Relaxed structures: I4/m Zr5Te4(110) on I41/amd TiO2(112)

3 cells of Zr5Te4(110) on 3 of TiO2(112), with [1-1-1] along [3-1-1]; the film is strained by +4.0% and −4.9% in the plane and +0.6% along its normal. The learned potential PET-MAD placed the film on the substrate, for up to three pairs of terminations. DFT then relaxed up to 6 Å on each side of the interface, with the rest of the substrate held and the rest of the film rigid, and the same atoms of each slab alone.

The interface (96 O, 24 Te, 48 Ti and 30 Zr atoms), relaxed in r2SCAN+rVV10:
198
Lattice="5.3533 5.4594 0 -10.7065 5.4594 0 0 0 46.08" pbc="T T F"
O -0.078 2.22 6.531
O -6.616 4.95 6.532
O -1.263 4.95 6.532
O 4.09 4.95 6.532
O -5.431 7.679 6.531
O -0.078 7.679 6.531
Ti -1.125 1.005 7.518
Ti -5.57 3.733 7.517
Ti -0.217 3.733 7.517
Ti -6.478 6.464 7.518
Ti -1.125 6.464 7.518
Ti -5.57 9.193 7.517
O 0.067 0.151 8.511
O -1.406 2.88 8.513
O -5.286 5.611 8.511
O 0.067 5.611 8.511
O -6.759 8.339 8.513
O -1.406 8.339 8.513
O -4.019 3.515 8.775
O 1.334 3.515 8.775
O -8.027 6.245 8.773
O -2.674 6.245 8.773
O 2.68 6.245 8.773
O -4.019 8.975 8.775
Ti -2.759 2.453 9.8
Ti -9.287 5.182 9.797
Ti -3.934 5.182 9.797
Ti 1.419 5.182 9.797
Ti -8.112 7.912 9.8
Ti -2.759 7.912 9.8
O 1.326 1.464 10.766
O -8.019 4.193 10.767
O -2.665 4.193 10.767
O 2.688 4.193 10.767
O -4.028 6.923 10.766
O 1.326 6.923 10.766
O -5.33 4.851 11.149
O 0.023 4.851 11.149
O -5.33 10.311 11.149
O -1.363 2.121 11.15
O -6.716 7.58 11.15
O -1.363 7.58 11.15
Ti 0 1.102 12.112
Ti -6.692 3.832 12.112
Ti -1.338 3.832 12.112
Ti -5.353 6.561 12.112
Ti 0 6.562 12.112
Ti -6.692 9.291 12.112
O -5.353 2.831 13.084
O 0 2.831 13.084
O -6.692 5.561 13.084
O -1.338 5.561 13.084
O 4.015 5.561 13.084
O -5.353 8.291 13.084
O -2.677 3.52 13.472
O 2.677 3.52 13.472
O -9.368 6.25 13.472
O -4.015 6.25 13.472
O 1.338 6.249 13.472
O -2.677 8.979 13.472
Ti -4.015 2.519 14.445
Ti 1.338 2.519 14.445
Ti -8.03 5.249 14.445
Ti -2.677 5.249 14.445
Ti 2.677 5.249 14.445
Ti -4.015 7.979 14.445
O -2.677 1.519 15.417
O -4.015 4.249 15.417
O 1.338 4.249 15.417
O -8.03 6.979 15.417
O -2.677 6.979 15.417
O -4.015 9.708 15.417
O 0 2.208 15.805
O -6.692 4.937 15.805
O -1.338 4.937 15.805
O 4.015 4.937 15.805
O -5.353 7.667 15.805
O 0 7.667 15.805
Ti -1.338 1.207 16.777
Ti -5.353 3.937 16.777
Ti 0 3.937 16.777
Ti -6.692 6.667 16.777
Ti -1.338 6.667 16.777
Ti -5.353 9.396 16.777
O 0 0.207 17.75
O -1.338 2.937 17.75
O -5.353 5.666 17.75
O 0 5.666 17.75
O -6.692 8.396 17.75
O -1.338 8.396 17.75
O -4.015 3.625 18.137
O 1.338 3.625 18.137
O -8.03 6.355 18.137
O -2.677 6.355 18.137
O 2.677 6.355 18.137
O -4.015 9.084 18.137
Ti -2.677 2.625 19.11
Ti -9.368 5.354 19.11
Ti -4.015 5.354 19.11
Ti 1.338 5.354 19.11
Ti -8.03 8.084 19.11
Ti -2.677 8.084 19.11
O 1.328 1.602 20.07
O -8.02 4.34 20.114
O -2.649 4.357 20.094
O -4.081 7.101 20.061
O 1.359 7.08 20.139
O 2.641 4.335 20.186
O -1.34 2.277 20.462
O -5.346 5.001 20.47
O -0.002 5.049 20.462
O -1.338 7.71 20.503
O -5.367 10.431 20.527
O -6.768 7.753 20.57
Ti -0.018 1.311 21.352
Ti -6.636 3.994 21.408
Ti -1.264 4.035 21.372
Ti -5.4 6.738 21.404
Ti 0.017 6.781 21.454
Ti -6.687 9.48 21.488
O 0.105 2.986 22.336
O -5.357 2.951 22.534
O -6.614 5.63 22.518
O -1.234 5.659 22.541
O 4.099 5.792 22.533
O -3.956 6.358 22.609
O -5.431 8.382 22.577
O -2.651 3.616 22.71
O -9.326 6.358 22.728
O -2.619 9.004 22.757
O 1.342 6.347 22.859
O 2.702 3.802 23.121
Ti -2.785 5.451 23.57
Ti 1.426 2.627 23.663
Ti -3.836 2.771 23.743
Ti -8.145 5.403 23.684
Ti 2.751 5.678 23.74
Ti -3.906 8.198 23.708
O -3.944 9.776 24.645
O -2.675 1.713 24.769
O -3.873 4.326 24.837
O -2.996 6.838 24.839
O -7.944 6.916 24.812
O 0.469 3.287 25
Zr -3.501 5.557 26.571
Zr -7.278 7.315 26.754
Zr 0.062 3.707 26.904
Te 2.908 4.703 26.88
Te -0.683 6.499 26.914
Te -4.506 8.261 27.035
Te -2.641 2.934 27.649
Te -6.232 4.734 27.563
Te 0.829 1.026 27.681
Zr 1.382 6.182 29.025
Zr -2.258 7.983 28.976
Zr -5.832 9.81 29.104
Zr 2.031 3.206 29.424
Zr -1.56 5.067 29.447
Zr -5.125 6.815 29.463
Zr -4.405 3.933 29.787
Zr -7.969 5.712 29.805
Zr -0.854 2.117 29.852
Te 3.154 5.385 31.231
Te -0.4 7.215 31.187
Te -3.944 8.999 31.215
Zr 0.439 4.505 31.939
Zr -3.13 6.325 31.939
Zr -6.699 8.145 31.939
Te 1.221 1.712 31.978
Te -2.347 3.532 31.978
Te -5.916 5.352 31.978
Zr 1.813 2.835 34.617
Zr -1.755 4.654 34.617
Te 1.026 5.628 34.58
Zr -5.324 6.474 34.617
Te -2.543 7.447 34.58
Te -6.112 9.267 34.58
Te -0.919 1.966 35.342
Te -4.488 3.786 35.342
Te -8.057 5.606 35.342
Zr 3.086 5.237 36.709
Zr -0.483 7.057 36.709
Zr -4.052 8.876 36.709
Zr 0.235 4.13 37.083
Zr -3.334 5.949 37.083
Zr -6.903 7.769 37.083
Zr 0.936 1.197 37.539
Zr -2.633 3.017 37.539
Zr -6.202 4.837 37.539
Te 1.372 6.301 38.92
Te -2.196 8.121 38.92
Te -5.765 9.94 38.92
Zr 2.201 3.574 39.36
Zr -1.368 5.394 39.36
Zr -4.936 7.214 39.36
Te -0.551 2.648 39.671
Te -4.12 4.468 39.671
Te -7.689 6.288 39.671

The strained slab of I4/m Zr5Te4(110) alone (24 Te and 30 Zr atoms), relaxed in r2SCAN+rVV10:
54
Lattice="5.3533 5.4594 0 -10.7065 5.4594 0 0 0 25.92" pbc="T T F"
Te 2.987 4.716 6.577
Te -0.582 6.536 6.577
Te -4.151 8.356 6.577
Zr 0.223 3.793 6.876
Zr -3.345 5.613 6.876
Zr -6.914 7.432 6.876
Te 1.054 1.086 7.301
Te -2.515 2.905 7.301
Te -6.084 4.725 7.302
Zr 1.524 6.213 8.684
Zr -2.045 8.033 8.684
Zr -5.614 9.853 8.684
Zr 2.182 3.226 9.144
Zr -1.387 5.046 9.144
Zr -4.956 6.866 9.144
Zr -0.688 2.105 9.511
Zr -4.256 3.925 9.511
Zr -7.826 5.745 9.511
Te 3.339 5.391 10.878
Te -0.23 7.211 10.878
Te -3.799 9.031 10.878
Zr 0.598 4.517 11.625
Zr -2.971 6.337 11.625
Zr -6.54 8.157 11.625
Te 1.381 1.724 11.664
Te -2.188 3.544 11.664
Te -5.757 5.364 11.664
Zr 1.973 2.847 14.303
Zr -1.596 4.667 14.303
Te 1.185 5.64 14.265
Zr -5.165 6.486 14.303
Te -2.384 7.459 14.265
Te -5.952 9.279 14.265
Te -0.76 1.979 15.027
Te -4.329 3.798 15.027
Te -7.898 5.618 15.027
Zr 3.245 5.249 16.394
Zr -0.324 7.069 16.394
Zr -3.893 8.889 16.394
Zr 0.394 4.142 16.769
Zr -3.174 5.962 16.769
Zr -6.743 7.781 16.769
Zr 1.095 1.21 17.225
Zr -2.474 3.029 17.225
Zr -6.043 4.849 17.225
Te 1.532 6.313 18.605
Te -2.037 8.133 18.605
Te -5.606 9.953 18.605
Zr 2.36 3.586 19.046
Zr -1.208 5.406 19.046
Zr -4.777 7.226 19.046
Te -0.392 2.66 19.357
Te -3.961 4.48 19.357
Te -7.53 6.3 19.357
